Relaxed structures from a DFT study of F on O's site in amorphous In-Ga-Zn oxide (In:Ga:Zn = 5:1:6)

They can include metastable forms and reference structures, such as a clean host or a free molecule. Learned potentials proposed many of the starting structures, and made any amorphous part.

A periodic cell (FGa6In30O89Zn36, charge +1), relaxed in r2SCAN:
162
Lattice="12.7285 0 0 0 12.7285 0 0 0 12.7285" pbc="T T T"
O 8.226 2.986 0.033
O 5.23 7.11 0.224
In 4.835 4.975 0.282
Ga 12.447 7.288 0.302
O 11.719 2.375 0.444
Zn 11.267 4.302 0.443
O 0.094 5.435 0.365
O 8.285 5.884 0.37
In 7.025 10.43 0.455
Zn 3.975 1.179 0.938
Zn 9.189 7.438 1.006
O 2.764 5.571 1.137
O 12.086 10.078 1.096
O 3.356 8.966 1.184
O 2.091 1.11 1.321
O 8.998 10.496 1.327
O 9.727 0.832 1.511
In 10.749 11.684 1.462
Zn 1.247 11.976 1.487
O 5.763 1.368 1.728
In 8.238 4.311 1.817
Zn 5.168 8.351 1.781
O 0.496 7.712 1.942
O 6.012 4.55 2.048
In 7.738 0.63 2.088
O 10.291 4.087 2.109
O 12.364 0.149 2.328
In 1.031 5.573 2.344
O 6.315 9.793 2.281
In 11.246 2.093 2.534
Zn 1.903 8.978 2.477
O 10.005 7.954 2.686
Zn 11.791 8.948 2.807
O 0.297 3.346 2.928
Zn 8.854 9.606 3.023
O 7.851 2.604 3.08
O 1.493 10.819 3.052
In 1.825 1.963 3.249
In 5.694 2.756 3.389
O 5.137 7.209 3.359
Ga 6.23 5.776 3.468
O 8.068 5.762 3.481
O 3.613 2.926 3.554
O 10.623 10.87 3.633
O 12.116 6.092 3.703
O 7.792 12.138 3.688
O 4.629 12.177 3.883
Zn 12.615 11.895 4.019
In 10.06 6.237 4.062
In 6.3 10.74 4.219
O 1.841 5.533 4.257
O 2.295 8.374 4.329
O 10.466 1.41 4.415
In 2.99 11.122 4.449
Zn 9.161 2.903 4.519
Zn 9.501 12.455 4.482
O 1.611 0.361 4.593
Ga 4.026 7.874 4.675
O 5.464 4.649 4.762
Zn 0.721 7.238 4.824
O 12.362 8.947 4.849
O 8.112 9.509 4.79
In 12.637 4.363 4.871
O 4.614 9.6 4.972
O 10.572 4.299 5.1
In 3.271 4.355 5.066
O 5.98 1.829 5.224
O 1.446 3.021 5.496
Zn 4.908 0.34 5.582
In 10.487 9.874 5.588
O 9.99 7.572 5.798
O 12.218 11.549 5.896
O 4.084 6.665 6.067
Ga 1.642 1.303 6.194
O 8.299 3.494 6.152
Zn 8.152 8.189 6.196
O 5.986 11.54 6.311
O 0.17 5.984 6.424
O 9.534 11.73 6.356
In 0.726 9.982 6.475
Ga 7.005 2.342 6.612
O 2.636 11.048 6.572
In 5.676 5.35 6.731
O 3.441 1.094 6.792
Zn 10.094 3.664 6.915
Zn 4.626 10.282 6.942
In 11.203 0.243 7.159
O 3.247 4.362 7.217
O 7.307 6.612 7.153
In 11.392 7.12 7.346
O 0.452 1.033 7.545
Zn 3.088 7.603 7.477
O 11.395 9.278 7.526
In 7.714 11.561 7.493
O 5.883 3.451 7.627
Zn 1.396 5.07 7.578
O 7.558 0.944 7.688
O 1.427 8.566 7.701
O 7.799 9.434 7.739
Zn 4.068 2.619 7.75
O 10.427 2.048 7.93
O 10.329 5.309 7.999
O 4.58 8.71 7.993
Zn 3.161 12.288 8.125
Zn 6.352 8.002 8.208
Zn 8.431 5.611 8.454
F 5.296 5.992 8.797
O 0.487 3.894 8.88
O 2.171 6.442 8.853
O 10.96 11.884 8.939
O 4.585 11.332 9.043
In 8.704 1.81 9.173
Ga 11.224 10.097 9.201
In 0.852 1.94 9.445
O 8.13 3.823 9.382
O 2.571 0.748 9.528
In 3.53 5.1 9.498
O 11.935 6.972 9.493
O 4.186 3.182 9.62
In 11.592 4.861 9.636
Zn 6.163 3.502 9.728
In 1.203 8.179 9.78
Zn 7.996 9.566 9.762
O 7.627 11.54 9.811
Zn 4.667 9.472 9.88
O 6.405 8.478 10.094
O 8.6 6.5 10.23
O 9.866 9.305 10.193
O 0.038 9.915 10.205
O 6.585 1.57 10.402
Zn 10.279 7.409 10.549
In 5.674 12.29 10.555
Zn 11.338 12.624 10.682
O 9.714 1.132 10.819
O 3.118 8.876 10.839
O 0.295 0.66 11.042
Zn 3.502 2.172 11.096
Zn 2.169 12.464 11.111
O 10.589 4.378 11.326
O 6.302 4.91 11.318
Zn 8.703 12.232 11.333
O 1.698 2.961 11.437
In 8.494 4.625 11.35
O 3.324 5.597 11.437
In 6.886 7.099 11.589
O 4.078 0.397 11.814
O 0.998 7.934 11.917
O 5.38 10.571 11.86
O 10.422 11.506 12.001
Zn 0.303 9.981 12.13
Zn 1.832 4.626 12.338
Zn 9.918 9.616 12.289
In 6.414 1.964 12.438
Zn 3.563 10.286 12.415
In 3.063 7.436 12.453
O 10.768 7.718 12.46
O 8.044 8.658 12.485
O 1.837 11.206 12.5
Zn 9.92 1.908 12.554
Zn 0.712 1.783 12.663
O 4.538 2.938 12.659
O 7.319 12.593 12.721

A periodic cell (FGa6In30O89Zn36, charge +1), relaxed in HSE06:
162
Lattice="12.7285 0 0 0 12.7285 0 0 0 12.7285" pbc="T T T"
O 8.211 2.989 0.026
O 7.32 12.593 0.013
O 5.237 7.101 0.215
In 4.856 4.979 0.273
Ga 12.449 7.279 0.294
O 11.705 2.351 0.438
Zn 11.275 4.281 0.442
O 0.092 5.43 0.389
O 8.292 5.873 0.376
In 7.025 10.438 0.46
Zn 3.969 1.192 0.928
Zn 9.19 7.436 1.005
O 2.765 5.581 1.136
O 12.072 10.08 1.093
O 3.344 8.943 1.167
O 2.082 1.11 1.335
O 8.992 10.477 1.344
O 9.71 0.812 1.508
In 10.728 11.671 1.455
Zn 1.244 11.971 1.497
O 5.763 1.379 1.728
In 8.24 4.305 1.815
Zn 5.158 8.343 1.776
O 0.489 7.721 1.932
O 6.013 4.559 2.05
In 7.73 0.636 2.104
O 10.278 4.037 2.095
O 6.22 9.857 2.238
O 12.336 0.11 2.325
In 1.041 5.61 2.342
In 11.239 2.065 2.521
Zn 1.917 8.97 2.487
O 10.004 7.939 2.696
Zn 11.781 8.937 2.798
O 0.278 3.311 2.933
O 7.835 2.609 3.071
Zn 8.878 9.605 3.06
O 1.514 10.817 3.069
In 1.825 1.976 3.249
In 5.692 2.765 3.384
O 5.185 7.23 3.373
O 8.085 5.743 3.486
Ga 6.246 5.776 3.469
O 3.615 2.916 3.566
O 12.114 6.093 3.696
O 10.606 10.825 3.667
O 7.779 12.14 3.689
O 4.634 12.202 3.893
Zn 12.626 11.893 4.026
In 10.064 6.247 4.077
O 1.825 5.486 4.245
In 6.275 10.738 4.193
O 2.307 8.297 4.295
O 10.445 1.399 4.383
In 2.996 11.173 4.447
Zn 9.167 2.91 4.5
Zn 9.489 12.435 4.495
O 1.601 0.382 4.588
Ga 4.043 7.88 4.669
O 7.985 9.472 4.741
In 12.637 4.359 4.842
O 5.452 4.667 4.759
Zn 0.725 7.221 4.833
O 12.406 8.954 4.874
O 4.569 9.626 4.951
In 3.267 4.343 5.059
O 10.586 4.312 5.097
O 5.978 1.862 5.228
O 1.433 3.029 5.504
Zn 4.936 0.356 5.589
In 10.564 9.882 5.623
O 9.997 7.608 5.796
O 12.233 11.534 5.913
O 8.321 3.476 6.148
O 4.106 6.692 6.072
Ga 1.641 1.316 6.192
Zn 8.144 8.216 6.18
O 5.986 11.543 6.312
O 0.163 5.985 6.426
O 9.546 11.703 6.369
In 0.762 9.976 6.486
Ga 7.012 2.357 6.613
O 2.631 11.07 6.554
In 5.671 5.367 6.721
O 3.439 1.11 6.791
Zn 10.109 3.654 6.905
Zn 4.615 10.288 6.923
In 11.22 0.218 7.182
O 3.244 4.374 7.19
O 7.304 6.612 7.153
In 11.382 7.104 7.344
O 0.455 1.036 7.543
Zn 3.116 7.607 7.499
O 11.422 9.254 7.544
In 7.708 11.566 7.481
O 5.895 3.477 7.618
Zn 1.384 5.054 7.583
O 7.563 0.952 7.685
Zn 4.074 2.648 7.736
O 1.476 8.605 7.737
O 7.802 9.451 7.732
O 10.427 2.019 7.91
O 10.326 5.302 7.997
O 4.602 8.731 7.992
Zn 3.168 12.316 8.127
Zn 6.367 8.012 8.211
Zn 8.425 5.603 8.46
F 5.278 6.002 8.786
O 0.462 3.881 8.892
O 2.17 6.433 8.852
O 10.997 11.862 8.947
O 4.566 11.349 9.059
In 8.72 1.814 9.155
Ga 11.238 10.076 9.214
In 0.85 1.938 9.443
O 8.137 3.807 9.397
O 2.564 0.773 9.531
In 3.533 5.116 9.507
O 11.924 6.957 9.483
O 4.186 3.21 9.608
In 11.58 4.863 9.634
Zn 6.167 3.495 9.734
In 1.211 8.173 9.784
Zn 7.997 9.583 9.751
O 7.615 11.55 9.799
Zn 4.672 9.477 9.879
O 6.418 8.477 10.098
O 8.601 6.489 10.237
O 9.866 9.301 10.191
O 0.039 9.884 10.223
O 6.559 1.559 10.42
Zn 10.276 7.409 10.555
In 5.662 12.294 10.554
Zn 11.326 12.621 10.693
O 9.701 1.134 10.806
O 3.126 8.857 10.841
O 0.289 0.666 11.028
Zn 3.511 2.191 11.085
Zn 2.172 12.482 11.12
O 10.586 4.393 11.321
O 6.312 4.928 11.314
Zn 8.681 12.246 11.326
O 1.703 2.962 11.448
In 8.493 4.626 11.356
O 3.331 5.592 11.442
In 6.894 7.104 11.588
O 4.069 0.41 11.812
O 1.006 7.905 11.91
O 5.388 10.589 11.853
O 10.395 11.508 12.005
Zn 0.332 9.968 12.144
Zn 1.84 4.628 12.349
Zn 9.912 9.614 12.29
In 6.416 1.953 12.447
In 3.071 7.425 12.446
Zn 3.573 10.272 12.418
O 10.774 7.716 12.465
O 8.035 8.66 12.495
O 1.847 11.208 12.506
Zn 9.895 1.897 12.558
Zn 0.704 1.787 12.655
O 4.558 2.95 12.653

A periodic cell (FGa6In30O89Zn36, charge -1), relaxed in r2SCAN:
162
Lattice="12.7285 0 0 0 12.7285 0 0 0 12.7285" pbc="T T T"
O 7.317 12.593 0.022
O 8.197 2.962 0.096
O 5.233 7.141 0.2
In 4.866 5.002 0.296
O 0.102 5.455 0.339
Ga 12.443 7.315 0.314
O 11.733 2.394 0.44
O 8.279 5.882 0.424
In 7.018 10.426 0.448
Zn 11.276 4.324 0.493
Zn 3.983 1.226 0.961
Zn 9.164 7.46 0.992
O 2.77 5.585 1.074
O 12.026 10.011 1.056
O 3.361 8.971 1.151
O 9.011 10.483 1.265
O 2.12 1.22 1.396
In 10.768 11.684 1.441
O 9.739 0.836 1.517
Zn 1.338 12.092 1.514
O 5.753 1.419 1.773
Zn 5.156 8.342 1.788
In 8.224 4.338 1.869
O 0.497 7.705 1.958
In 7.74 0.698 2.091
O 10.284 4.062 2.139
O 6.012 4.618 2.112
O 12.371 0.151 2.27
In 1.043 5.551 2.321
O 6.341 9.766 2.288
Zn 1.878 9.007 2.394
In 11.294 2.082 2.524
O 9.99 7.973 2.673
Zn 11.786 8.969 2.819
O 0.306 3.392 2.901
Zn 8.866 9.647 2.975
O 1.475 10.847 3
O 7.86 2.634 3.114
O 5.042 7.16 3.324
In 1.895 2.11 3.364
In 5.698 2.834 3.449
Ga 6.243 5.838 3.589
O 8.086 5.764 3.555
O 10.67 10.882 3.587
O 7.82 12.134 3.628
O 12.102 6.105 3.696
O 3.651 3.087 3.752
O 4.543 12.07 3.853
Zn 12.664 11.948 3.999
In 10.071 6.282 4.078
O 1.823 5.543 4.232
In 6.314 10.775 4.213
O 2.352 8.543 4.279
O 10.504 1.4 4.405
In 2.986 10.879 4.435
Zn 9.523 12.445 4.446
Zn 9.228 2.907 4.489
O 1.576 0.412 4.572
Ga 4.056 7.859 4.72
Zn 0.786 7.264 4.798
O 8.23 9.653 4.766
In 12.638 4.404 4.883
O 5.612 4.644 4.886
O 12.365 8.938 4.855
O 4.715 9.548 5.015
O 6.05 1.634 5.12
O 10.548 4.316 5.137
In 3.39 4.622 5.257
Zn 4.758 0.316 5.504
O 1.379 3.026 5.494
In 10.456 9.877 5.561
O 9.963 7.592 5.807
O 12.21 11.577 5.869
O 3.695 6.624 5.985
O 8.241 3.368 6.133
Zn 8.082 8.223 6.057
Ga 1.597 1.32 6.191
O 6.577 7.105 6.211
O 5.97 11.567 6.292
O 9.549 11.751 6.327
O 0.162 6.016 6.429
In 0.676 10.015 6.497
Ga 6.987 2.089 6.578
In 6.779 5.055 6.642
O 2.617 11.02 6.556
O 3.407 1.088 6.773
Zn 10.072 3.687 6.944
Zn 4.656 10.278 6.952
In 11.194 0.251 7.147
O 3.069 4.283 7.353
In 11.382 7.147 7.357
Zn 2.935 7.589 7.435
O 11.335 9.314 7.526
In 7.729 11.484 7.455
O 0.448 1.01 7.574
O 5.921 3.244 7.58
O 7.628 0.824 7.721
Zn 4.056 2.625 7.746
Zn 1.295 5.072 7.667
O 1.285 8.559 7.717
O 7.781 9.408 7.692
O 10.393 2.045 7.904
O 10.355 5.305 8.037
Zn 6.167 7.861 7.97
O 4.416 8.706 7.972
Zn 3.154 12.282 8.098
Zn 8.46 5.586 8.575
F 5.458 5.904 8.606
O 0.395 3.868 8.925
O 2.131 6.454 8.907
O 10.953 11.911 8.946
O 4.577 11.32 9.026
In 8.724 1.764 9.198
Ga 11.191 10.118 9.209
In 3.666 5.18 9.364
O 2.599 0.751 9.521
In 0.878 1.947 9.459
O 8.161 3.752 9.483
O 11.926 6.988 9.518
O 4.245 3.217 9.627
Zn 6.196 3.446 9.662
In 11.555 4.876 9.715
Zn 7.947 9.483 9.681
In 1.173 8.187 9.799
Zn 4.657 9.427 9.826
O 6.361 8.363 9.915
O 7.624 11.473 9.853
O 9.831 9.313 10.19
O 0.009 9.935 10.218
O 8.636 6.477 10.293
O 6.6 1.518 10.404
In 5.681 12.262 10.534
Zn 10.286 7.434 10.556
Zn 11.365 12.642 10.691
O 3.105 8.91 10.834
O 9.725 1.112 10.854
O 0.324 0.669 11.067
Zn 3.543 2.223 11.088
Zn 2.206 12.5 11.126
O 6.31 4.943 11.329
Zn 8.706 12.201 11.342
O 1.724 2.961 11.439
O 10.56 4.348 11.396
In 8.469 4.607 11.431
O 3.38 5.61 11.354
In 6.852 7.107 11.519
O 4.105 0.431 11.831
O 5.383 10.548 11.838
O 1.001 7.965 11.938
O 10.449 11.507 11.99
Zn 0.313 10.025 12.138
Zn 1.867 4.669 12.249
Zn 9.932 9.616 12.284
In 6.4 1.935 12.433
In 3.08 7.431 12.409
O 8.005 8.65 12.44
Zn 3.558 10.286 12.387
O 10.757 7.708 12.466
O 1.85 11.25 12.523
Zn 9.921 1.931 12.57
Zn 0.739 1.821 12.689
O 4.558 2.966 12.675

A periodic cell (FGa6In30O89Zn36, charge -1), relaxed in HSE06:
162
Lattice="12.7285 0 0 0 12.7285 0 0 0 12.7285" pbc="T T T"
O 7.318 12.59 0.048
O 8.186 2.956 0.091
O 5.239 7.136 0.191
In 4.891 5.008 0.294
Ga 12.449 7.315 0.317
O 11.726 2.378 0.431
O 0.098 5.457 0.363
O 8.316 5.853 0.44
Zn 11.279 4.309 0.494
In 7.019 10.425 0.458
Zn 3.983 1.24 0.951
Zn 9.167 7.454 0.987
O 2.772 5.587 1.077
O 3.361 8.952 1.139
O 12.027 10.01 1.055
O 9.012 10.469 1.262
O 2.12 1.231 1.409
In 10.762 11.67 1.434
O 9.732 0.814 1.51
Zn 1.353 12.093 1.535
O 5.752 1.43 1.778
Zn 5.156 8.33 1.79
In 8.228 4.327 1.873
O 0.498 7.711 1.961
In 7.739 0.711 2.097
O 10.275 4.006 2.129
O 6.018 4.621 2.122
O 12.357 0.125 2.252
In 1.047 5.567 2.32
O 6.319 9.783 2.28
Zn 1.89 9.003 2.394
In 11.299 2.058 2.504
O 9.988 7.963 2.681
Zn 11.778 8.968 2.819
O 0.302 3.395 2.898
Zn 8.892 9.648 2.984
O 1.5 10.851 3.024
O 7.846 2.634 3.105
O 5.071 7.153 3.328
In 1.895 2.148 3.356
In 5.696 2.848 3.455
Ga 6.264 5.831 3.609
O 8.106 5.753 3.554
O 10.674 10.851 3.598
O 7.818 12.147 3.622
O 12.092 6.111 3.69
O 3.648 3.102 3.772
O 4.528 12.036 3.863
Zn 12.689 11.967 4.009
In 10.07 6.292 4.094
O 1.817 5.549 4.22
In 6.322 10.788 4.204
O 2.417 8.55 4.268
O 10.502 1.391 4.362
In 3.026 10.788 4.433
Zn 9.531 12.428 4.444
Zn 9.242 2.903 4.467
O 1.507 0.498 4.563
Ga 4.126 7.845 4.747
Zn 0.81 7.265 4.802
O 8.239 9.68 4.766
In 12.627 4.423 4.866
O 5.618 4.65 4.903
O 12.396 8.936 4.877
O 4.764 9.539 5.028
O 6.027 1.644 5.118
O 10.556 4.327 5.136
In 3.382 4.638 5.263
Zn 4.737 0.321 5.487
O 1.364 3.088 5.521
In 10.472 9.872 5.574
O 9.95 7.603 5.808
O 12.218 11.565 5.883
O 3.645 6.63 5.982
Zn 8.043 8.238 6.031
O 8.255 3.326 6.103
O 6.509 7.147 6.127
Ga 1.577 1.372 6.185
O 5.977 11.586 6.285
O 9.566 11.748 6.333
O 0.15 6.029 6.436
In 0.685 10.013 6.504
O 2.616 11.022 6.523
Ga 6.982 2.093 6.566
In 6.812 5.094 6.648
O 3.383 1.104 6.762
Zn 10.046 3.683 6.936
Zn 4.672 10.295 6.954
In 11.21 0.231 7.165
O 3.062 4.291 7.353
In 11.353 7.123 7.354
In 7.732 11.497 7.43
Zn 2.94 7.599 7.46
O 11.334 9.284 7.53
O 0.44 1.038 7.571
O 5.924 3.235 7.573
O 7.63 0.828 7.719
Zn 4.063 2.641 7.731
Zn 1.277 5.057 7.668
O 7.776 9.435 7.674
O 1.32 8.615 7.76
O 10.392 2.021 7.886
Zn 6.155 7.841 7.942
O 10.361 5.285 8.046
O 4.425 8.72 7.963
Zn 3.146 12.3 8.084
Zn 8.435 5.574 8.574
F 5.386 5.948 8.626
O 2.115 6.45 8.911
O 10.993 11.884 8.945
O 0.388 3.865 8.961
O 4.557 11.331 9.033
In 8.741 1.756 9.18
Ga 11.194 10.091 9.211
In 3.638 5.174 9.371
O 2.584 0.761 9.513
In 0.878 1.946 9.46
O 8.171 3.713 9.526
O 11.909 6.973 9.511
O 4.25 3.233 9.622
Zn 6.207 3.416 9.633
In 11.542 4.874 9.714
Zn 7.937 9.498 9.655
In 1.162 8.172 9.807
Zn 4.653 9.418 9.813
O 6.367 8.361 9.905
O 7.612 11.48 9.854
O 9.822 9.306 10.182
O 12.722 9.898 10.236
O 8.639 6.459 10.304
O 6.568 1.494 10.426
In 5.67 12.256 10.531
Zn 10.277 7.431 10.566
Zn 11.357 12.63 10.695
O 9.716 1.106 10.841
O 3.113 8.896 10.842
O 0.317 0.677 11.053
Zn 3.559 2.24 11.086
Zn 2.208 12.517 11.131
O 6.326 4.973 11.346
Zn 8.687 12.211 11.345
O 10.563 4.363 11.393
In 8.469 4.606 11.44
O 3.38 5.606 11.357
O 1.735 2.959 11.45
In 6.852 7.112 11.499
O 4.093 0.441 11.827
O 1.012 7.941 11.938
O 5.392 10.57 11.85
O 10.434 11.505 11.991
Zn 0.336 10.02 12.149
Zn 1.877 4.667 12.263
Zn 9.924 9.614 12.274
In 6.403 1.926 12.441
In 3.093 7.419 12.405
Zn 3.563 10.27 12.385
O 10.768 7.714 12.471
O 7.99 8.64 12.45
O 1.86 11.255 12.528
Zn 9.905 1.918 12.571
Zn 0.735 1.821 12.682
O 4.582 2.979 12.673
